Relaxed surfaces of K6Nb3Ta3B4O24 (Pm)

Miller indices refer to the conventional cell with roughly a = 8.8 Å, b = 15.3 Å, c = 3.9 Å, beta = 90.0°. A slab's termination, or an adsorbate's site, needn't be the most stable one. Unless it was free, the lattice is the bulk crystal's, which may come from another functional.

A (001) slab (12 B, 18 K, 9 Nb, 72 O and 9 Ta atoms), relaxed in r2SCAN with the first 52 atoms held:
120
Lattice="8.8069 0 0 0 15.2541 0 0 0 27.3266" pbc="T T F"
O 2.317 0 11.662
K 5.241 0 11.711
O 7.644 2.011 11.659
K 1.779 3.088 11.71
K 6.185 4.547 11.698
O 3.25 5.626 11.703
K 0.847 7.627 11.698
O 6.718 7.627 11.7
O 3.25 9.628 11.703
K 6.185 10.707 11.698
K 1.779 12.166 11.71
O 7.644 13.243 11.659
O 7.225 0 13.627
O 0.786 1.367 13.627
O 3.599 1.439 13.612
O 5.758 2.406 13.608
B 4.399 2.546 13.629
O 8.252 3.842 13.608
B 0.004 5.088 13.644
B 0.004 10.166 13.644
O 8.252 11.412 13.608
B 4.399 12.708 13.629
O 5.758 12.848 13.608
O 3.599 13.815 13.612
O 0.786 13.887 13.627
Nb 2.166 0 13.728
Nb 7.72 1.88 13.725
O 3.84 3.792 13.664
O 1.364 5.226 13.663
Ta 3.322 5.75 13.665
O 8.011 6.197 13.66
O 5.2 6.252 13.66
O 2.818 7.627 13.661
Ta 6.575 7.627 13.659
O 5.2 9.002 13.66
O 8.011 9.057 13.66
Ta 3.322 9.504 13.665
O 1.364 10.028 13.663
O 3.84 11.462 13.664
Nb 7.72 13.374 13.725
O 2.317 0 15.58
K 5.241 0 15.629
O 7.644 2.011 15.577
K 1.779 3.088 15.628
K 6.185 4.547 15.616
O 3.25 5.626 15.621
K 0.847 7.627 15.616
O 6.718 7.627 15.618
O 3.25 9.628 15.621
K 6.185 10.707 15.616
K 1.779 12.166 15.628
O 7.644 13.243 15.577
K 1.086 7.627 7.59
O 2.932 5.572 7.848
O 2.932 9.682 7.848
K 1.833 3.297 7.888
O 7.208 7.627 7.876
K 1.833 11.957 7.888
O 3.504 1.384 9.432
O 8.176 3.697 9.43
O 8.176 11.557 9.43
O 3.504 13.87 9.432
O 7.301 0 9.475
O 0.768 1.34 9.522
Ta 6.633 7.627 9.547
O 0.768 13.914 9.522
B 4.364 2.485 9.599
Ta 3.342 5.782 9.588
O 5.169 6.285 9.579
O 5.169 8.969 9.579
Ta 3.342 9.472 9.588
B 4.364 12.769 9.599
O 5.734 2.231 9.651
O 2.724 7.627 9.746
O 5.734 13.023 9.651
O 3.854 3.705 9.786
B 8.762 5 9.756
B 8.762 10.254 9.756
O 3.854 11.549 9.786
Nb 2.147 0 9.861
Nb 7.649 1.892 9.859
O 1.294 5.019 9.899
O 1.294 10.235 9.899
Nb 7.649 13.363 9.859
O 7.942 6.041 9.978
O 7.942 9.213 9.978
O 3.538 1.589 17.388
Ta 3.254 5.745 17.436
Ta 6.561 7.627 17.43
Ta 3.254 9.509 17.436
O 3.538 13.665 17.388
O 5.685 2.624 17.452
O 5.685 12.631 17.452
O 7.131 0 17.559
B 4.349 2.644 17.583
O 8.274 3.938 17.552
O 1.341 5.425 17.649
O 1.341 9.829 17.649
O 8.274 11.316 17.552
B 4.349 12.61 17.583
O 0.754 1.334 17.717
Nb 7.749 1.845 17.732
B 8.78 5.159 17.709
B 8.78 10.095 17.709
Nb 7.749 13.409 17.732
O 0.754 13.92 17.717
Nb 2.235 0 17.779
O 5.174 6.284 17.762
O 2.905 7.627 17.841
O 5.174 8.97 17.762
O 3.753 3.946 17.894
O 7.908 6.26 17.871
O 7.908 8.994 17.871
O 3.753 11.308 17.894
O 2.744 0 19.45
K 6.255 4.347 19.401
K 6.255 10.907 19.401
O 7.354 2.043 19.458
O 7.354 13.211 19.458
K 5.442 0 19.629

A (001) slab (12 B, 18 K, 9 Nb, 72 O and 9 Ta atoms), relaxed in r2SCAN with the first 40 atoms held:
120
Lattice="8.8069 0 0 0 15.2541 0 0 0 25.4166" pbc="T T F"
O 7.225 0 11.717
O 0.786 1.367 11.717
O 3.599 1.439 11.702
O 5.758 2.406 11.698
B 4.399 2.546 11.719
O 8.252 3.842 11.698
B 0.004 5.088 11.734
O 8.011 6.197 11.75
O 5.2 6.252 11.75
Ta 6.575 7.627 11.749
O 5.2 9.002 11.75
O 8.011 9.057 11.75
B 0.004 10.166 11.734
O 8.252 11.412 11.698
B 4.399 12.708 11.719
O 5.758 12.848 11.698
O 3.599 13.815 11.702
O 0.786 13.887 11.717
Nb 2.166 0 11.818
Nb 7.72 1.88 11.815
O 3.84 3.792 11.754
O 1.364 5.226 11.753
Ta 3.322 5.75 11.755
O 2.818 7.627 11.751
Ta 3.322 9.504 11.755
O 1.364 10.028 11.753
O 3.84 11.462 11.754
Nb 7.72 13.374 11.815
O 2.317 0 13.67
K 5.241 0 13.719
O 7.644 2.011 13.667
K 1.779 3.088 13.718
K 6.185 4.547 13.706
O 3.25 5.626 13.711
K 0.847 7.627 13.706
O 6.718 7.627 13.708
O 3.25 9.628 13.711
K 6.185 10.707 13.706
K 1.779 12.166 13.718
O 7.644 13.243 13.667
O 7.262 0 7.53
O 0.757 1.325 7.511
O 3.558 1.457 7.546
O 5.771 2.392 7.543
B 4.398 2.555 7.501
O 3.856 3.844 7.542
B 0.006 5.098 7.514
O 2.883 7.627 7.541
B 0.006 10.156 7.514
O 3.856 11.41 7.542
B 4.398 12.699 7.501
O 5.771 12.862 7.543
O 3.558 13.797 7.546
O 0.757 13.929 7.511
O 8.285 3.826 7.56
O 1.386 5.288 7.559
O 7.97 6.207 7.554
O 5.178 6.298 7.559
O 5.178 8.956 7.559
O 7.97 9.047 7.554
O 1.386 9.966 7.559
O 8.285 11.428 7.56
Nb 2.182 0 7.823
Nb 7.713 1.891 7.826
Ta 3.312 5.733 7.845
Ta 6.594 7.627 7.846
Ta 3.312 9.521 7.845
Nb 7.713 13.363 7.826
O 2.255 0 9.593
O 7.676 1.964 9.595
O 3.266 5.661 9.643
O 6.688 7.627 9.644
O 3.266 9.593 9.643
O 7.676 13.29 9.595
K 5.247 0 9.76
K 1.756 3.047 9.762
K 6.207 4.507 9.754
K 0.844 7.627 9.762
K 6.207 10.747 9.754
K 1.756 12.207 9.762
O 5.753 2.4 15.57
B 4.393 2.537 15.597
O 3.828 3.773 15.557
B 0.005 5.081 15.62
O 1.364 5.188 15.626
O 8.034 6.197 15.572
O 8.034 9.058 15.572
O 1.364 10.066 15.626
B 0.005 10.173 15.62
O 3.828 11.481 15.557
B 4.393 12.717 15.597
O 5.753 12.854 15.57
O 3.603 1.421 15.653
O 8.227 3.841 15.66
O 5.215 6.239 15.746
O 5.215 9.015 15.746
O 8.227 11.413 15.66
O 3.603 13.833 15.653
O 7.206 0 15.76
O 0.782 1.384 15.797
O 2.801 7.627 15.779
Ta 6.596 7.627 15.847
O 0.782 13.871 15.797
Nb 7.692 1.893 15.943
Ta 3.328 5.743 15.858
Ta 3.328 9.512 15.858
Nb 7.692 13.361 15.943
Nb 2.158 0 15.959
K 5.279 0 17.597
K 1.802 3.105 17.561
K 6.113 4.669 17.644
O 3.22 5.438 17.635
K 0.883 7.627 17.583
O 6.911 7.627 17.627
O 3.22 9.816 17.635
K 6.113 10.585 17.644
K 1.802 12.149 17.561
O 2.44 0 17.708
O 7.493 2.108 17.69
O 7.493 13.146 17.69

A (011) slab (12 B, 18 K, 9 Nb, 72 O and 9 Ta atoms), relaxed in r2SCAN with the first 44 atoms held:
120
Lattice="8.8069 0 0 0 15.7492 0 0 0 26.8779" pbc="T T F"
K 1.779 1.522 11.394
O 8.252 10.087 11.508
O 3.84 10.121 11.575
K 6.185 2.939 11.745
B 4.399 11.337 11.851
O 5.758 11.478 11.866
O 3.25 3.982 12.018
Nb 7.72 11.959 12.11
O 3.599 12.414 12.11
O 0.786 12.479 12.142
K 0.847 5.922 12.511
O 6.718 5.921 12.514
O 7.225 13.804 12.482
Nb 2.166 13.778 12.581
O 0.786 15.128 12.823
O 3.599 15.201 12.825
O 3.25 7.859 13.014
Nb 7.72 15.6 13.045
O 5.758 0.39 13.063
B 4.399 0.52 13.117
K 6.185 8.905 13.277
O 8.252 1.78 13.42
O 3.84 1.719 13.462
K 1.779 10.315 13.652
B 0.004 2.979 13.765
O 1.364 3.107 13.817
Ta 3.322 3.615 13.95
O 7.644 11.371 13.871
O 8.011 4.048 14.056
O 5.2 4.102 14.07
O 2.818 5.433 14.413
Ta 6.575 5.434 14.411
O 2.317 13.318 14.374
K 5.241 13.306 14.421
O 5.2 6.765 14.754
O 8.011 6.819 14.768
Ta 3.322 7.25 14.883
O 7.644 15.266 14.871
O 1.364 7.759 15.012
B 0.004 7.896 15.028
K 1.779 0.548 15.189
O 8.252 9.113 15.303
O 3.84 9.147 15.37
K 6.185 1.964 15.54
O 5.935 12.966 7.414
K 4.612 6.884 7.609
O 3.563 13.763 7.768
O 0.621 13.58 7.919
B 4.647 12.869 8.093
O 2.973 5.068 8.259
Nb 7.61 13.256 8.385
O 0.651 0.394 8.711
Nb 2.192 14.825 8.663
K 0.876 6.881 8.793
O 6.877 7.192 8.795
O 3.517 0.486 8.915
O 7.127 14.866 8.996
O 5.787 1.35 9.055
O 4.507 12.034 9.09
B 4.409 1.536 9.192
O 3.286 8.696 9.163
Nb 7.72 1.028 9.335
O 8.217 2.845 9.435
K 5.969 9.907 9.52
O 3.929 2.672 9.717
K 2.079 11.226 9.741
B 0.032 4.008 9.945
O 7.669 12.258 9.893
Ta 3.315 4.61 9.96
O 5.188 5.194 10.074
O 1.35 3.967 10.189
O 8.05 5.061 10.245
O 2.238 14.248 10.354
Ta 6.602 6.49 10.45
O 2.789 6.378 10.667
K 5.131 14.207 10.721
Ta 3.329 8.217 10.926
O 5.222 7.761 10.977
O 7.754 0.687 11.092
O 8.068 7.752 11.173
O 1.387 8.794 11.179
B 0.03 8.863 11.276
B 4.391 10.37 15.641
O 5.739 10.535 15.606
O 3.362 2.708 15.869
O 3.588 11.43 15.944
Nb 7.692 10.995 15.984
K 0.727 5.053 16.119
O 0.775 11.51 16.056
O 7.186 12.877 16.345
Nb 2.172 12.777 16.494
O 6.645 4.973 16.573
O 3.666 14.262 16.598
O 0.818 14.182 16.694
O 5.769 15.335 16.89
O 3.272 7.005 17.039
Nb 7.731 14.633 16.955
B 4.437 15.262 17.048
K 6.487 7.972 17.093
O 8.412 0.906 17.15
K 1.457 9.369 17.472
O 3.77 0.611 17.694
Ta 3.322 2.454 17.65
O 7.5 10.388 17.652
B 0.036 1.991 17.785
O 2.737 4.378 17.847
O 0.136 7.142 17.826
O 1.417 2.14 18.078
O 7.939 3.03 18.089
K 5.332 12.308 18.157
O 2.449 12.436 18.232
O 5.067 3.086 18.261
Ta 6.594 4.41 18.288
Ta 3.198 5.97 18.532
O 7.683 14.365 18.705
B 0.241 6.328 18.84
O 5.013 5.638 19.007
O 7.939 5.485 19.199
K 1.463 14.751 19.171
O 1.543 6.21 19.518
